Relaxed structures from a DFT study of CH3C(CH3)N adsorbed on Al-terminated θ-CuAl2(001)

They can include metastable forms and reference structures, such as a clean host or a free molecule. Learned potentials proposed many of the starting structures, and made any amorphous part.

A slab (Al64C3Cu24H6N), relaxed in rev-vdW-DF2 with the first 48 atoms held:
98
Lattice="12.0884 0 0 0 12.0884 0 0 0 25" pbc="T T F"
Al 3.979 0.957 6
Al 10.023 0.957 6
Al 0.957 2.065 6
Al 7.001 2.065 6
Al 5.088 3.979 6
Al 11.132 3.979 6
Al 2.065 5.088 6
Al 8.11 5.088 6
Al 3.979 7.001 6
Al 10.023 7.001 6
Al 0.957 8.11 6
Al 7.001 8.11 6
Al 5.088 10.023 6
Al 11.132 10.023 6
Al 2.065 11.132 6
Al 8.11 11.132 6
Cu 0 0 7.218
Cu 6.044 0 7.218
Cu 3.022 3.022 7.218
Cu 9.066 3.022 7.218
Cu 0 6.044 7.218
Cu 6.044 6.044 7.218
Cu 3.022 9.066 7.218
Cu 9.066 9.066 7.218
Al 2.065 0.957 8.435
Al 8.11 0.957 8.435
Al 5.088 2.065 8.435
Al 11.132 2.065 8.435
Al 0.957 3.979 8.435
Al 7.001 3.979 8.435
Al 3.979 5.088 8.435
Al 10.023 5.088 8.435
Al 2.065 7.001 8.435
Al 8.11 7.001 8.435
Al 5.088 8.11 8.435
Al 11.132 8.11 8.435
Al 0.957 10.023 8.435
Al 7.001 10.023 8.435
Al 3.979 11.132 8.435
Al 10.023 11.132 8.435
Cu 0 0 9.653
Cu 6.044 0 9.653
Cu 3.022 3.022 9.653
Cu 9.066 3.022 9.653
Cu 0 6.044 9.653
Cu 6.044 6.044 9.653
Cu 3.022 9.066 9.653
Cu 9.066 9.066 9.653
Al 3.975 0.932 10.816
Al 9.984 0.918 10.823
Al 0.95 2.076 10.824
Al 7.001 2.067 10.794
Al 5.106 3.969 10.818
Al 11.143 3.972 10.824
Al 2.084 5.106 10.811
Al 8.116 5.099 10.817
Al 9.998 6.997 10.816
Al 0.947 8.128 10.818
Al 6.997 8.133 10.806
Al 5.111 10.018 10.806
Al 11.134 10.024 10.795
Al 2.077 11.138 10.817
Al 3.985 7.007 10.85
Al 8.083 11.105 10.909
Cu 0.001 0.02 12.127
Cu 3.032 3.009 12.12
Cu 9.086 3.023 12.127
Cu 6.035 6.056 12.129
Cu 12.076 6.054 12.12
Cu 3.034 9.057 12.129
Cu 9.057 9.088 12.119
Cu 6.066 12.08 12.118
Al 2.14 0.891 13.09
Al 5.14 2.1 13.08
Al 11.203 2.137 13.1
Al 0.96 3.982 13.116
Al 6.989 3.973 13.113
Al 3.941 5.109 13.1
Al 9.958 5.163 13.09
Al 2.087 6.962 13.1
Al 8.1 7.027 13.128
Al 11.166 8.162 13.08
Al 5.24 8.262 13.061
Al 0.95 10.011 13.114
Al 4.005 11.122 13.127
Al 8.082 1.068 13.159
Al 10.131 11.108 13.158
Al 7.122 10.144 13.474
N 8.912 11.938 14.294
C 8.046 11.07 15.099
H 6.456 0.469 15.376
H 9.535 9.481 15.375
C 8.851 10.11 15.97
C 7.085 11.874 15.971
H 8.191 9.437 16.539
H 6.412 11.212 16.538
H 7.657 0.4 16.692
H 9.466 10.683 16.691

A slab (Al64C3Cu24H6N), relaxed in rev-vdW-DF2 with the first 48 atoms held:
98
Lattice="12.0884 0 0 0 12.0884 0 0 0 25" pbc="T T F"
Al 3.979 0.957 6
Al 10.023 0.957 6
Al 0.957 2.065 6
Al 7.001 2.065 6
Al 5.088 3.979 6
Al 11.132 3.979 6
Al 2.065 5.088 6
Al 8.11 5.088 6
Al 3.979 7.001 6
Al 10.023 7.001 6
Al 0.957 8.11 6
Al 7.001 8.11 6
Al 5.088 10.023 6
Al 11.132 10.023 6
Al 2.065 11.132 6
Al 8.11 11.132 6
Cu 0 0 7.218
Cu 6.044 0 7.218
Cu 3.022 3.022 7.218
Cu 9.066 3.022 7.218
Cu 0 6.044 7.218
Cu 6.044 6.044 7.218
Cu 3.022 9.066 7.218
Cu 9.066 9.066 7.218
Al 2.065 0.957 8.435
Al 8.11 0.957 8.435
Al 5.088 2.065 8.435
Al 11.132 2.065 8.435
Al 0.957 3.979 8.435
Al 7.001 3.979 8.435
Al 3.979 5.088 8.435
Al 10.023 5.088 8.435
Al 2.065 7.001 8.435
Al 8.11 7.001 8.435
Al 5.088 8.11 8.435
Al 11.132 8.11 8.435
Al 0.957 10.023 8.435
Al 7.001 10.023 8.435
Al 3.979 11.132 8.435
Al 10.023 11.132 8.435
Cu 0 0 9.653
Cu 6.044 0 9.653
Cu 3.022 3.022 9.653
Cu 9.066 3.022 9.653
Cu 0 6.044 9.653
Cu 6.044 6.044 9.653
Cu 3.022 9.066 9.653
Cu 9.066 9.066 9.653
Al 3.959 0.958 10.815
Al 10.017 0.951 10.828
Al 0.945 2.077 10.81
Al 6.985 2.074 10.821
Al 5.103 3.97 10.821
Al 11.144 3.967 10.81
Al 2.071 5.093 10.828
Al 8.129 5.087 10.815
Al 3.95 6.972 10.759
Al 10.024 6.981 10.815
Al 0.949 8.125 10.822
Al 11.14 10.007 10.822
Al 2.065 11.151 10.816
Al 8.138 11.16 10.759
Al 6.986 8.124 10.854
Al 5.102 10.008 10.854
Cu 6.018 -0.001 12.127
Cu 3.023 3.041 12.123
Cu 9.065 3.003 12.123
Cu 0.02 6.046 12.123
Cu 6.071 6.044 12.127
Cu 9.065 9.04 12.127
Cu 3.022 9.093 12.127
Cu 12.069 12.087 12.123
Al 8.121 0.916 13.104
Al 5.106 2.106 13.112
Al 11.161 2.095 13.104
Al 0.927 3.95 13.104
Al 6.982 3.938 13.112
Al 3.968 5.128 13.104
Al 8.238 6.872 13.056
Al 2.106 6.99 13.105
Al 5.006 8.028 13.061
Al 11.172 8.128 13.112
Al 0.916 10.004 13.112
Al 7.08 10.102 13.06
Al 9.982 11.142 13.105
Al 3.85 11.26 13.056
Al 2.009 1.013 13.151
Al 10.08 5.031 13.151
N 6.044 9.064 14.322
C 6.049 9.06 15.615
H 4.641 7.419 15.777
H 7.445 10.71 15.777
C 5.139 8.169 16.409
C 6.968 9.944 16.405
H 4.362 8.78 16.901
H 7.763 9.331 16.866
H 5.694 7.657 17.21
H 6.428 10.435 17.23

A slab (Al64C3Cu24H6N), relaxed in rev-vdW-DF2 with the first 48 atoms held:
98
Lattice="12.0884 0 0 0 12.0884 0 0 0 25" pbc="T T F"
Al 3.979 0.957 6
Al 10.023 0.957 6
Al 0.957 2.065 6
Al 7.001 2.065 6
Al 5.088 3.979 6
Al 11.132 3.979 6
Al 2.065 5.088 6
Al 8.11 5.088 6
Al 3.979 7.001 6
Al 10.023 7.001 6
Al 0.957 8.11 6
Al 7.001 8.11 6
Al 5.088 10.023 6
Al 11.132 10.023 6
Al 2.065 11.132 6
Al 8.11 11.132 6
Cu 0 0 7.218
Cu 6.044 0 7.218
Cu 3.022 3.022 7.218
Cu 9.066 3.022 7.218
Cu 0 6.044 7.218
Cu 6.044 6.044 7.218
Cu 3.022 9.066 7.218
Cu 9.066 9.066 7.218
Al 2.065 0.957 8.435
Al 8.11 0.957 8.435
Al 5.088 2.065 8.435
Al 11.132 2.065 8.435
Al 0.957 3.979 8.435
Al 7.001 3.979 8.435
Al 3.979 5.088 8.435
Al 10.023 5.088 8.435
Al 2.065 7.001 8.435
Al 8.11 7.001 8.435
Al 5.088 8.11 8.435
Al 11.132 8.11 8.435
Al 0.957 10.023 8.435
Al 7.001 10.023 8.435
Al 3.979 11.132 8.435
Al 10.023 11.132 8.435
Cu 0 0 9.653
Cu 6.044 0 9.653
Cu 3.022 3.022 9.653
Cu 9.066 3.022 9.653
Cu 0 6.044 9.653
Cu 6.044 6.044 9.653
Cu 3.022 9.066 9.653
Cu 9.066 9.066 9.653
Al 3.97 0.942 10.817
Al 10.012 0.963 10.824
Al 0.932 2.085 10.805
Al 6.997 2.059 10.828
Al 5.105 3.957 10.81
Al 2.072 5.114 10.804
Al 8.1 5.109 10.793
Al 3.992 7.024 10.832
Al 9.996 6.998 10.78
Al 0.955 8.114 10.813
Al 7.012 8.102 10.833
Al 5.124 9.978 10.835
Al 11.152 10.002 10.8
Al 2.074 11.133 10.818
Al 8.115 11.146 10.792
Al 11.114 3.989 10.874
Cu 3.022 3.025 12.11
Cu 6.023 6.038 12.107
Cu 12.017 6.034 12.144
Cu 9.074 9.08 12.072
Cu 12.082 12.076 12.114
Cu 9.07 3.071 12.159
Cu 3.077 9.051 12.16
Cu 6.044 12.031 12.164
Al 8.152 0.937 13.117
Al 2.036 0.983 13.129
Al 5.106 2.076 13.11
Al 11.171 2.086 13.112
Al 6.954 3.946 13.1
Al 0.933 3.95 13.104
Al 3.92 5.102 13.09
Al 9.703 5.393 13.071
Al 2.014 6.958 13.117
Al 11.134 8.143 13.106
Al 0.935 9.978 13.102
Al 3.87 11.222 13.056
Al 10.001 11.15 13.095
Al 7.101 10.074 13.204
Al 7.829 7.325 13.384
Al 4.836 7.82 13.445
N 6.688 8.596 14.261
C 5.632 8.276 15.24
H 4.814 10.305 15.329
H 6.359 6.25 15.625
C 5.127 9.483 16.001
C 6.028 7.147 16.174
H 4.261 9.225 16.629
H 5.925 9.889 16.655
H 5.184 6.851 16.815
H 6.864 7.467 16.829
